Relaxed surfaces of SrHfO3 (I4/mcm)

Miller indices refer to the conventional cell with roughly a = 5.7 Å, c = 8.3 Å. A slab's termination, or an adsorbate's site, needn't be the most stable one. Unless it was free, the lattice is the bulk crystal's, which may come from another functional.

A (110) slab (6 Hf, 18 O and 6 Sr atoms), relaxed in r2SCAN with the first 10 atoms held:
30
Lattice="5.8043 0 0 -0.1231 5.803 0 0 0 25.9915" pbc="T T F"
Sr 2.902 0 11.76
O 0.308 0.315 11.76
O 2.533 2.587 11.76
Sr -0.062 2.901 11.76
O 4.261 4.352 13.351
Hf 0 0 13.791
O 4.322 1.451 13.791
Hf 2.841 2.901 13.791
O 1.359 4.352 13.791
O 1.42 1.451 14.231
O 3.144 3.211 7.704
O 5.378 5.494 7.704
Sr 5.604 3.037 7.899
Sr 2.917 5.668 7.899
O 1.42 1.451 9.247
Hf 0.018 0.019 9.687
O 4.322 1.451 9.735
Hf 2.822 2.883 9.687
O 1.359 4.352 9.735
O 4.261 4.352 10.094
O 3.146 3.213 15.835
O 5.376 5.491 15.835
Sr 2.868 0.034 15.949
Sr -0.027 2.868 15.949
O 1.42 1.451 17.603
O 4.322 1.451 17.659
O 1.359 4.352 17.659
Hf 2.89 2.952 17.758
Hf 5.631 5.752 17.758
O 4.261 4.352 18.273

A (100) slab (8 Hf, 24 O and 8 Sr atoms), relaxed in r2SCAN:
40
Lattice="5.7424 0 0 0 8.2951 0 0 0 26.2622" pbc="T T F"
O 1.789 0 7.863
O 3.954 4.148 7.863
Sr 2.871 2.074 8.715
Sr 2.871 6.221 8.715
O 0 2.074 8.916
O 0 6.221 8.916
Hf 0.204 0 8.959
Hf 5.538 4.148 8.959
O 3.97 0 9.879
O 1.773 4.148 9.879
O 1.091 0 10.69
O 4.651 4.148 10.69
Hf 2.947 0 11.662
O 2.871 2.074 11.708
Hf 2.795 4.148 11.662
O 2.871 6.221 11.708
Sr 0 2.074 11.766
Sr 0 6.221 11.766
O 4.631 0 12.827
O 1.111 4.148 12.827
O 1.76 0 13.435
O 3.982 4.148 13.435
Sr 2.871 2.074 14.496
Sr 2.871 6.221 14.496
Hf 0.076 0 14.6
O 0 2.074 14.554
Hf 5.666 4.148 14.6
O 0 6.221 14.554
O 3.962 0 15.572
O 1.78 4.148 15.572
O 1.098 0 16.383
O 4.644 4.148 16.383
Hf 3.075 0 17.303
O 2.871 2.074 17.346
Hf 2.667 4.148 17.303
O 2.871 6.221 17.346
Sr 0 2.074 17.547
Sr 0 6.221 17.547
O 4.66 0 18.4
O 1.082 4.148 18.4

A (001) slab (6 Hf, 18 O and 6 Sr atoms), relaxed in r2SCAN with the first 10 atoms held:
30
Lattice="5.7424 0 0 0 5.7424 0 0 0 25.7689" pbc="T T F"
O 0 0 11.848
Sr 2.871 0 11.848
Sr 0 2.871 11.848
O 2.871 2.871 11.848
Hf 0 0 13.921
O 1.747 1.124 13.921
O 4.618 1.747 13.921
Hf 2.871 2.871 13.921
O 1.124 3.996 13.921
O 3.996 4.618 13.921
O 0 0 7.693
O 2.871 2.871 7.693
Sr 2.871 0 7.859
Sr 0 2.871 7.859
Hf 0 0 9.733
Hf 2.871 2.871 9.733
O 3.982 1.111 9.768
O 1.111 1.76 9.768
O 4.631 3.982 9.768
O 1.76 4.631 9.768
O 0 0 15.998
O 2.871 2.871 15.998
Sr 2.871 0 16.11
Sr 0 2.871 16.11
Hf 0 0 17.959
O 4.204 1.333 17.986
O 1.333 1.538 17.986
Hf 2.871 2.871 17.959
O 4.409 4.204 17.986
O 1.538 4.409 17.986

A (112) slab (8 Hf, 24 O and 8 Sr atoms), relaxed in r2SCAN with the first 16 atoms held:
40
Lattice="5.8043 0 0 0 8.121 0 0 0 27.006" pbc="T T F"
O 0.431 2.03 11.738
Hf 0.123 0 12.052
Sr 3.025 2.03 12.052
Hf 0.123 4.06 12.052
Sr 3.025 6.091 12.052
O 5.619 6.091 12.367
O 1.605 0 13.503
O 4.507 0.44 13.503
O 4.507 3.62 13.503
O 1.605 4.06 13.503
O 3.395 6.091 14.639
Hf 3.087 0 14.954
Sr 0.185 2.03 14.954
Hf 3.087 4.06 14.954
Sr 0.185 6.091 14.954
O 2.779 2.03 15.268
O 1.122 8.118 8.143
O 4.882 3.943 8.2
O 3.203 6.118 8.874
Sr 0.034 6.117 9.025
Sr 0.157 2.02 9.164
O 2.827 2.051 9.247
Hf 3.239 4.077 9.194
Hf 2.75 8.079 9.173
O 4.625 0.013 10.413
O 1.355 4.396 10.394
O 1.761 7.779 10.818
O 4.179 4.086 10.898
O 4.835 8.096 16.108
O 1.449 4.403 16.188
O 4.39 4.047 16.593
O 1.855 7.785 16.612
O 0.383 2.01 17.759
Sr 3.053 2.041 17.842
Hf 0.46 4.102 17.833
Hf 5.775 8.104 17.812
Sr 3.176 6.065 17.981
O 0.007 6.064 18.132
O 4.132 0.117 18.806
O 2.088 4.064 18.863
